Relaxed surfaces of Pd3P2As4 (Pca21)

Miller indices refer to the conventional cell with roughly a = 6.0 Å, b = 17.9 Å, c = 6.0 Å. A slab's termination, or an adsorbate's site, needn't be the most stable one. Unless it was free, the lattice is the bulk crystal's, which may come from another functional.

A (010) slab (16 As, 8 P and 12 Pd atoms), relaxed in RPBE:
36
Lattice="6.1025 0 0 0 6.102 0 0 0 30.4486" pbc="T T F"
As 0.071 3.902 7.288
Pd 5.385 0.082 7.716
P 4.535 2.311 7.947
P 1.46 0.806 7.989
Pd 2.264 3.023 7.956
As 3.191 5.28 8.13
P 4.723 2.245 10.132
P 1.619 0.794 10.18
Pd 3.842 0.024 10.656
Pd 0.859 2.992 10.684
As 3.224 3.734 11.25
As 0.134 5.379 11.253
As 3.19 0.695 13.03
As 0.136 2.316 13.023
Pd 3.904 3.032 13.659
Pd 0.844 6.083 13.662
As 1.576 3.755 14.396
As 4.625 5.359 14.402
As 1.576 0.704 16.017
As 4.625 2.308 16.012
Pd 0.844 3.032 16.752
Pd 3.904 6.083 16.754
As 3.19 3.746 17.384
As 0.136 5.367 17.39
As 3.224 0.683 19.163
As 0.134 2.328 19.161
Pd 0.859 6.043 19.729
Pd 3.842 3.075 19.757
P 1.619 3.845 20.233
P 4.723 5.296 20.281
As 3.191 2.229 22.283
P 1.46 3.857 22.424
P 4.535 5.362 22.466
Pd 2.264 6.074 22.457
Pd 5.385 3.133 22.698
As 0.071 0.851 23.126

A (010) slab with H added as an adsorbate (16 As, 1 H, 8 P and 12 Pd atoms), relaxed in RPBE with the first 28 atoms held:
37
Lattice="0 6.102 0 -6.1025 0 0 0 0 30.4486" pbc="T T F"
As -6.032 3.902 6.038
Pd -0.717 0.082 6.466
P -4.642 0.806 6.739
P -1.568 2.311 6.697
Pd -3.839 3.023 6.706
As -2.911 5.28 6.88
P -4.483 0.794 8.93
P -1.38 2.245 8.882
Pd -2.26 0.024 9.406
Pd -5.243 2.992 9.434
As -2.879 3.734 10
As -5.969 5.379 10.003
As -2.912 0.695 11.78
As -5.966 2.316 11.773
Pd -2.199 3.032 12.409
Pd -5.258 6.083 12.412
As -4.526 3.755 13.146
As -1.478 5.359 13.152
As -4.526 0.704 14.767
As -1.478 2.308 14.762
Pd -5.258 3.032 15.502
Pd -2.199 6.083 15.504
As -2.912 3.746 16.134
As -5.966 5.367 16.14
As -2.879 0.683 17.913
As -5.969 2.328 17.911
Pd -2.26 3.075 18.507
Pd -5.243 6.043 18.479
P -4.494 3.851 19.001
P -1.363 5.3 19.022
As -2.89 2.261 21.072
P -4.621 3.879 21.219
P -1.572 5.342 21.224
Pd -3.799 6.081 21.311
Pd -0.701 3.167 21.566
As -6.05 0.848 21.899
H -0.093 0.536 23.399

A (010) slab with H added as an adsorbate (16 As, 1 H, 8 P and 12 Pd atoms), relaxed in RPBE with the first 28 atoms held:
37
Lattice="0 6.102 0 -6.1025 0 0 0 0 30.4486" pbc="T T F"
As -6.032 3.902 6.038
Pd -0.717 0.082 6.466
P -4.642 0.806 6.739
P -1.568 2.311 6.697
Pd -3.839 3.023 6.706
As -2.911 5.28 6.88
P -4.483 0.794 8.93
P -1.38 2.245 8.882
Pd -2.26 0.024 9.406
Pd -5.243 2.992 9.434
As -2.879 3.734 10
As -5.969 5.379 10.003
As -2.912 0.695 11.78
As -5.966 2.316 11.773
Pd -2.199 3.032 12.409
Pd -5.258 6.083 12.412
As -4.526 3.755 13.146
As -1.478 5.359 13.152
As -4.526 0.704 14.767
As -1.478 2.308 14.762
Pd -5.258 3.032 15.502
Pd -2.199 6.083 15.504
As -2.912 3.746 16.134
As -5.966 5.367 16.14
As -2.879 0.683 17.913
As -5.969 2.328 17.911
Pd -2.26 3.075 18.507
Pd -5.243 6.043 18.479
P -4.46 3.756 18.99
P -1.492 5.355 19.148
As -4.019 2.874 21.148
P -2.36 5.853 21.157
Pd -4.702 0.489 21.339
Pd -1.626 3.611 21.504
As -0.836 1.317 22.01
P -5.562 4.467 22.001
H -5.351 4.362 23.415
